Relaxed surfaces of InSiS3 (C2/m)

Miller indices refer to the conventional cell with roughly a = 6.2 Å, b = 10.7 Å, c = 6.7 Å, beta = 107.9°. A slab's termination, or an adsorbate's site, needn't be the most stable one. Unless it was free, the lattice is the bulk crystal's, which may come from another functional.

A (001) slab (4 In, 12 S and 4 Si atoms), relaxed in r2SCAN+rVV10:
20
Lattice="6.1497 0 0 3.0748 5.3263 0 0 0 23.9842" pbc="T T F"
S 6.143 0 7.017
S 3.064 1.775 7.016
S 6.138 3.551 7.016
Si 4.091 0 7.59
In 7.164 1.779 8.704
In 4.089 3.548 8.704
Si 4.099 0 9.849
S 2.04 0 10.401
S 5.124 1.784 10.397
S 2.05 3.542 10.397
S 4.075 0 13.583
S 7.141 1.784 13.587
S 4.066 3.542 13.587
Si 2.017 0 14.136
In 5.101 1.779 15.281
In 8.176 3.548 15.281
Si 2.024 0 16.394
S 6.122 0 16.967
S 3.052 1.775 16.968
S 6.127 3.551 16.968

A (001) slab (6 In, 18 S and 6 Si atoms), relaxed in r2SCAN+rVV10 with the first 10 atoms held:
30
Lattice="6.1497 0 0 3.0748 5.3263 0 0 0 30.2993" pbc="T T F"
S 4.074 0 13.486
S 7.141 1.78 13.485
S 4.066 3.546 13.485
Si 2.017 0 14.026
In 5.102 1.784 15.15
In 8.177 3.542 15.15
Si 2.037 0 16.273
S 6.13 0 16.814
S 3.063 1.78 16.814
S 6.137 3.546 16.814
S 6.143 0 6.911
S 3.065 1.775 6.911
S 6.14 3.551 6.911
Si 4.092 0 7.486
In 7.164 1.778 8.598
In 4.089 3.549 8.598
Si 4.098 0 9.745
S 2.04 0 10.297
S 5.124 1.784 10.293
S 2.049 3.542 10.293
S 2.014 0 20.002
S 5.08 1.784 20.006
S 8.154 3.542 20.006
Si 6.106 0 20.554
In 3.04 1.778 21.701
In 6.114 3.549 21.701
Si 6.112 0 22.814
S 4.061 0 23.388
S 7.139 1.775 23.388
S 4.064 3.551 23.388
